Relaxed structures from a DFT study of an As vacancy near the interface of Al2O3 on cation-terminated In0.5Ga0.5As(001)

They can include metastable forms and reference structures, such as a clean host or a free molecule. Learned potentials proposed many of the starting structures, and made any amorphous part.

A periodic cell (Al116As95Ga56H4In56O196, charge -1), relaxed in HSE06:
523
Lattice="11.849 11.7451 0 -11.849 11.7451 0 0.4268 0.5867 31.418" pbc="T T T"
In -5.337 5.674 0.047
In -5.347 17.372 0.048
Ga -2.767 3.134 0.067
O -3.965 10.591 0.134
O 7.88 10.613 0.127
In -11.286 11.853 0.133
In 0.481 11.861 0.096
Ga -2.772 14.882 0.111
Ga 2.703 3.297 0.279
In -0.445 6.637 0.291
Ga 2.627 15.063 0.297
In -0.416 18.351 0.282
In -5.682 11.811 0.484
In 6.141 11.819 0.456
Ga 2.923 9.184 0.849
Ga 8.978 9.29 0.831
Ga -8.885 9.169 0.881
Ga -2.877 9.285 0.875
As 4.388 16.498 1.529
As -1.566 4.692 1.645
As 4.419 4.712 1.568
As 7.521 7.505 1.731
As -4.192 13.559 1.703
As 7.655 13.561 1.658
As -1.605 16.475 1.676
As -4.303 7.475 1.803
As 1.557 7.479 1.821
As 1.563 19.223 1.833
As -1.307 10.796 1.927
As 10.569 10.791 1.873
As -10.037 13.391 1.914
As 1.59 13.451 1.897
As -7.37 10.627 2.046
As 4.414 10.673 2.006
In 0.106 3.211 3.103
In 5.929 15.014 3.079
Ga -2.931 6.041 3.248
Ga 3.117 6.09 3.195
Ga 9.046 12.128 3.227
In -5.918 14.98 3.172
Ga 3.1 17.824 3.207
Ga -2.951 17.89 3.232
In 6.005 9.011 3.267
In 0.093 9.114 3.32
Ga -2.829 12.125 3.315
In -0.081 14.957 3.252
In 0.127 20.898 3.314
In -5.815 8.994 3.367
Ga 2.975 12.116 3.411
Ga -8.662 12.108 3.543
As 1.756 4.593 4.634
As 7.652 10.559 4.623
As 1.67 16.373 4.648
As -1.49 1.846 4.706
As -4.309 4.606 4.695
As -1.495 7.515 4.663
As 4.31 7.673 4.698
As -4.188 10.561 4.737
As 4.454 13.56 4.719
As -4.352 16.493 4.656
As 4.357 19.319 4.747
As -1.521 19.37 4.669
As -10.105 10.549 4.812
As 1.64 10.586 4.813
As -1.75 13.671 4.914
As -7.111 13.44 4.963
In 0.156 6.081 6.109
In 5.933 6.22 6.131
Ga -2.832 9.008 6.11
Ga 8.975 9.099 6.147
In 6.041 12.007 6.118
In 0.102 17.9 6.112
In 0.098 0.328 6.163
Ga -2.892 3.216 6.188
Ga 3.164 3.194 6.157
In -5.85 6.113 6.176
Ga 3.007 9.12 6.234
In -0.042 12.092 6.166
Ga 3.021 14.96 6.181
Ga -8.768 9.08 6.251
Ga -3.269 15.144 6.429
In -5.307 12.003 6.718
As -1.484 4.672 7.616
As 4.468 4.678 7.636
As -4.251 7.599 7.62
As 1.684 7.574 7.636
As 7.599 7.639 7.61
As -1.527 10.478 7.599
As -7.356 10.552 7.649
As 4.433 10.578 7.632
As 10.347 10.575 7.607
As -10.106 13.493 7.622
As 1.636 13.493 7.63
As 7.607 13.464 7.641
As 4.39 16.409 7.647
As -1.527 16.49 7.62
As 1.673 19.343 7.652
In -5.332 14.94 8.508
Ga -3.243 11.797 8.838
In 0.117 3.191 9.077
Ga -2.865 6.135 9.069
Ga 3.09 6.124 9.086
In -5.899 8.989 9.141
In 0.065 9.04 9.085
In 6.015 9.095 9.094
Ga -8.694 12.048 9.094
Ga 3.024 12.026 9.078
Ga 8.99 12.011 9.107
In -0.028 14.915 9.085
In 6 14.939 9.095
Ga 2.998 17.837 9.109
Ga -2.833 17.956 9.107
In 0.096 20.865 9.081
As -7.172 13.604 10.295
As -1.724 13.362 10.367
As -4.231 4.673 10.545
As 1.706 4.679 10.54
As 1.639 10.546 10.527
As -10.138 10.583 10.53
As -4.219 16.412 10.458
As 1.594 16.393 10.549
As -1.493 7.554 10.576
As 4.43 7.598 10.556
As -4.277 10.403 10.613
As 7.615 10.546 10.572
As 4.391 13.486 10.56
As 10.372 13.472 10.57
As 4.375 19.253 10.599
As -1.476 19.399 10.583
In -0.043 12.003 11.93
In -5.812 12.066 11.919
Ga -8.66 14.945 11.854
Ga -2.873 14.937 11.923
Ga -2.85 3.22 12.005
In 6.059 6.113 11.992
Ga 3 9.049 11.961
Ga 8.97 9.064 12.037
In 6.035 12.051 12.01
Ga 2.988 14.953 11.991
Ga 3.003 20.789 11.972
In 0.123 6.113 12.061
Ga -2.885 8.971 12.054
In 11.971 12.004 12.052
In 6.036 17.847 12.073
In 0.08 17.894 12.069
As -7.432 10.53 13.319
As 1.749 1.824 13.397
As 4.449 4.649 13.446
As 4.39 10.513 13.352
As -4.226 13.531 13.441
As 1.572 13.516 13.416
As -1.471 4.635 13.533
As 1.673 7.631 13.536
As -1.545 10.475 13.475
As 10.334 10.511 13.493
As 7.624 13.547 13.481
As -1.507 16.367 13.491
As 4.391 16.374 13.483
As -4.198 19.308 13.534
As 1.661 19.383 13.546
As -4.206 7.53 13.595
Ga -8.755 12.014 14.737
Ga 3.026 12.01 14.727
Ga 3.076 6.105 14.908
In -5.857 9.145 14.853
In 5.991 9.123 14.855
Ga -2.873 12.029 14.868
Ga 8.997 12.042 14.891
Ga 3.05 17.86 14.933
In 0.146 3.204 15.025
In -0.035 8.997 15.03
In -5.853 14.93 14.963
In 5.961 14.925 14.99
Ga -2.83 17.793 15.036
In -0.035 20.747 15.045
Ga -2.82 6.034 15.078
In 0.071 14.962 15.05
As -10.243 10.711 16.204
As 1.587 10.695 16.221
As -4.397 10.754 16.3
As 7.45 10.753 16.289
As -7.319 13.226 16.321
As 4.487 13.206 16.312
As 4.511 7.563 16.362
As 4.506 19.322 16.357
As 1.784 4.693 16.469
As -1.486 13.343 16.464
As 10.396 13.362 16.457
As -4.206 16.28 16.513
As 7.629 16.269 16.527
As 1.751 16.435 16.473
As -1.447 7.438 16.663
As -1.458 19.18 16.652
Ga 2.904 9.048 17.403
Ga 2.901 20.801 17.401
Ga -3.086 9.103 17.488
Ga 8.758 9.1 17.482
Ga -8.756 14.652 17.631
Ga 3.074 14.65 17.628
In -5.438 6.448 17.783
In -5.431 18.184 17.786
In 0.424 0.515 17.992
In 0.404 12.259 17.998
Ga -2.978 14.561 17.994
Ga 8.878 14.563 17.99
O 1.546 7.99 18.162
O 1.538 19.742 18.156
In 0.504 6.183 18.277
In -5.751 12.139 18.271
In 6.095 12.131 18.263
In 0.494 17.934 18.285
O -4.459 8.153 18.386
O 7.387 8.152 18.385
O 1.639 2.128 18.588
O 1.626 13.869 18.589
O -3.995 13.237 18.93
O 7.86 13.231 18.915
O 4.343 15.076 18.944
H -2.2 3.695 19.019
O -7.497 15.077 18.954
H -2.208 15.445 19.018
O -9.003 10.013 19.087
O 2.85 10.006 19.087
O -3.073 10.149 19.114
O 8.776 10.147 19.108
O 3.399 6.02 19.522
O 3.395 17.763 19.514
Al 1.389 8.975 19.594
O -7.478 12.446 19.604
O 4.372 12.444 19.597
Al 1.386 20.726 19.59
Al 7.247 9.29 19.749
O -6.092 10.251 19.673
O 5.759 10.252 19.67
O 0.744 4.628 19.753
Al 4.603 4.836 19.797
Al -4.604 9.29 19.751
O 0.743 16.374 19.758
Al 4.6 16.579 19.788
O -5.758 17.575 19.785
O 6.086 17.576 19.779
O -0.298 9.351 19.856
O -0.19 11.779 19.923
O 11.67 11.774 19.913
O -0.304 21.093 19.853
Al 1.187 2.965 20.072
Al -1.631 10.634 20.123
Al 10.218 10.635 20.114
Al -7.777 10.788 20.141
Al 4.073 10.786 20.14
Al 1.181 14.709 20.073
O -0.026 6.966 20.464
O -0.034 18.709 20.463
Al -7.439 13.994 20.581
Al 4.411 13.993 20.573
Al 8.049 13.222 20.738
O -0.339 2.501 20.835
Al -3.806 13.224 20.75
O -0.347 14.249 20.83
O -5.541 13.958 20.907
O 6.313 13.956 20.891
O 2.303 20.065 20.949
Al 3.132 6.811 21.004
O 2.306 8.321 20.956
Al 3.13 18.556 20.994
O 2.633 2.939 21.093
O -2.246 12.232 21.114
O 9.611 12.232 21.099
O 2.632 14.68 21.09
Al 0.491 5.519 21.236
O -4.62 8.203 21.189
O 7.229 8.207 21.189
Al 0.487 17.264 21.24
Al -5.618 6.707 21.348
Al -0.799 8.342 21.339
Al -0.804 20.089 21.337
Al 6.233 6.71 21.353
O -2.222 9.526 21.4
O -7.061 15.772 21.384
O 4.789 15.768 21.374
O -2.226 21.28 21.399
O -3.243 14.843 21.501
O 8.612 14.838 21.494
Al -0.39 12.583 21.613
Al 11.47 12.574 21.597
O -8.626 10.628 21.794
O 3.225 10.629 21.795
O -4.467 11.94 21.93
O 7.39 11.94 21.921
Al -1.517 15.03 21.948
Al -5.102 15.437 21.914
Al 6.752 15.431 21.901
Al -1.512 3.281 21.952
O 2.152 5.66 21.989
O 4.589 6.93 21.987
O 2.152 17.408 21.987
O 4.587 18.673 21.978
O -0.851 4.911 22.227
O -7.505 12.946 22.178
O 4.349 12.944 22.17
O -0.856 16.658 22.232
O 6.974 17.181 22.345
Al 3.104 4.088 22.441
O -10.567 12.676 22.385
O 1.281 12.673 22.385
Al 3.102 15.831 22.435
O -4.881 17.188 22.356
O -1.911 7.389 22.474
Al -3.315 8.546 22.487
O 0.379 9.043 22.531
Al 2.194 9.255 22.469
O -1.918 19.139 22.468
Al -3.319 20.298 22.488
O 0.377 20.787 22.526
Al 2.193 20.999 22.464
Al -5.825 12.843 22.616
Al 6.029 12.838 22.608
Al -2.829 11.496 22.803
Al 9.031 11.492 22.792
Al -8.942 12.115 22.819
Al 2.909 12.119 22.813
O -0.943 11.434 23.006
O 10.916 11.433 22.989
O -0.804 2.35 23.283
O -0.807 14.077 23.265
O 6.574 14.437 23.347
O -5.282 14.443 23.361
Al -1.523 6.027 23.49
Al -1.536 17.779 23.489
O 1.648 3.749 23.619
O 2.921 8.104 23.631
O 1.638 15.495 23.607
O 2.92 19.85 23.625
O 4.193 4.766 23.7
O -3.26 9.959 23.653
O 8.592 9.964 23.654
O 4.189 16.508 23.691
Al 1.06 2.067 23.787
Al 3.846 6.569 23.807
O -4.209 7.684 23.83
O 7.637 7.696 23.832
Al -0.006 10.223 23.811
Al 1.065 13.81 23.785
Al 3.836 18.31 23.792
Al -0.005 21.969 23.805
Al -4.514 5.978 24.029
O -2.962 12.902 23.958
O 8.903 12.893 23.95
Al -4.538 17.74 24.044
O 1.826 10.329 24.063
O 1.826 22.074 24.059
O -2.852 5.172 24.245
O -2.866 16.933 24.248
O -5.634 12.212 24.385
O 6.226 12.208 24.378
O -9.019 13.027 24.364
O 2.833 13.037 24.357
O -0.069 18.109 24.444
O -0.06 6.355 24.451
Al -4.467 13.52 24.596
Al 7.397 13.515 24.576
Al 1.224 5.107 24.738
O 5.31 6.825 24.747
Al 1.211 16.856 24.723
O 5.296 18.56 24.739
Al -1.506 13.442 24.919
Al 10.342 13.449 24.932
Al -3.639 8.945 25.087
Al 2.433 8.978 25.091
Al 8.209 8.953 25.091
Al 2.431 20.72 25.087
O 0.274 1.461 25.242
O -0.789 9.565 25.239
O 0.273 13.209 25.238
Al 5.064 16.444 25.246
O -5.023 16.543 25.247
O 6.829 16.548 25.242
O 2.655 17.692 25.24
O -0.79 21.317 25.234
O 2.666 5.946 25.258
Al -6.785 16.418 25.253
O -5.462 9.556 25.39
O 6.389 9.562 25.408
O -2.34 7.574 25.553
O -2.345 19.326 25.558
Al -3.283 4.155 25.734
Al -0.415 7.772 25.708
Al -3.287 15.902 25.725
Al -0.42 19.524 25.706
O -1.574 3.378 25.831
O -1.582 15.12 25.799
Al -6.424 8.17 25.885
Al 5.429 8.174 25.907
Al -5.73 11.238 25.868
Al 6.127 11.25 25.872
Al -8.121 13.22 25.889
Al 3.724 13.241 25.885
O 7.885 14.269 26.026
O -7.204 14.792 25.973
O 4.637 14.816 25.973
O -3.977 14.273 26.052
O 1.277 8.317 26.211
O 3.756 8.774 26.213
O 1.274 20.07 26.21
O 3.755 20.507 26.21
O 1.071 4.315 26.324
O -2.066 12.26 26.293
O 9.785 12.267 26.306
O 1.057 16.066 26.309
O -7.233 11.825 26.546
O 4.627 11.856 26.547
O -3.225 9.714 26.678
O 8.63 9.719 26.682
Al -1.53 10.52 26.697
Al 10.323 10.523 26.695
Al 0.78 1.058 26.841
Al 0.771 12.811 26.844
O 4.553 5.373 26.916
O 4.54 17.142 26.907
Al 2.648 5.119 27.033
Al 2.637 16.869 27.012
Al -0.381 3.672 27.122
O -0.685 6.578 27.065
Al -2.449 6.673 27.062
O -5.267 7.499 27.092
O 6.6 7.482 27.092
O 0.279 11.193 27.069
O -9.419 13.242 27.131
O 2.424 13.254 27.125
Al -0.4 15.424 27.101
O -0.688 18.331 27.06
Al -2.453 18.42 27.064
O 0.285 22.933 27.069
O -4.864 12.067 27.22
O 6.993 12.071 27.23
O -3.136 5.083 27.262
O -3.114 16.815 27.263
Al -3.358 13.051 27.383
Al 8.491 13.076 27.398
Al 2.629 8.111 27.596
Al 2.634 19.855 27.595
Al -6.974 15.421 27.743
Al 4.859 15.45 27.741
O -0.251 2.069 27.894
O -0.269 13.827 27.878
O 1.944 6.471 27.991
Al -4.198 8.867 28.023
Al 7.665 8.868 28.031
O 1.944 18.217 27.976
Al 5.62 6.347 28.136
Al 5.6 18.118 28.141
O 3.127 3.82 28.222
O -1.001 9.476 28.215
O 3.112 15.583 28.212
O -0.988 21.21 28.205
O 4.191 7.579 28.402
O -5.771 9.742 28.435
Al -6.4 12.121 28.367
Al 5.447 12.166 28.358
O 4.186 19.337 28.424
Al 0.285 6.224 28.463
O -2.965 7.496 28.463
O 6.095 9.704 28.451
O -6.912 13.85 28.474
O 4.928 13.884 28.483
O -3.075 14.443 28.526
O 8.648 14.466 28.526
O -5.573 16.378 28.481
O 6.238 16.418 28.5
Al 0.287 17.967 28.451
O -2.962 19.239 28.474
Al 0.394 10.429 28.621
Al 0.418 22.146 28.609
O -0.052 4.506 28.711
O 1.992 9.549 28.682
Al -3.834 15.99 28.732
Al 7.971 16.026 28.735
O -0.074 16.256 28.689
O 2.009 21.278 28.691
O -2.585 12.093 28.849
Al -8.738 13.706 28.769
Al 3.097 13.729 28.765
O 9.297 12.13 28.872
O 3.744 11.931 29.14
O -8.106 11.91 29.151
Al -1.227 13.144 29.248
Al 10.719 13.074 29.282
Al -6.623 8.597 29.431
Al 5.218 8.573 29.432
Al -1.844 8.503 29.459
O -3.391 9.538 29.497
O 8.491 9.561 29.489
Al -1.827 20.244 29.458
O -0.39 7.21 29.689
O -0.06 11.774 29.737
O -0.375 18.951 29.685
O -5.644 7.15 29.762
O 6.18 7.109 29.771
Al -8.786 10.483 29.777
Al 3.056 10.502 29.754
Al -3.756 11.188 29.794
Al 8.106 11.209 29.783
O 6.539 12.054 29.834
O 0.008 23.473 29.754
O 1.745 2.12 29.938
O -5.311 12.05 29.854
O 1.727 13.888 29.922
Al 0.671 3.534 30.048
Al 0.645 15.292 30.03
O -3.54 4.792 30.453
O -3.537 16.503 30.454
O -0.935 2.669 30.558
O -7.625 9.4 30.598
O 4.197 9.399 30.576
O -0.956 14.436 30.567
H -7.693 14.984 30.704
H 4.089 14.94 30.772
O 1.523 4.614 31.116
O 1.482 16.409 31.077
O -1.408 8.819 31.19
O 2.164 10.806 31.237
O -1.391 20.548 31.184
O -9.652 10.777 31.272
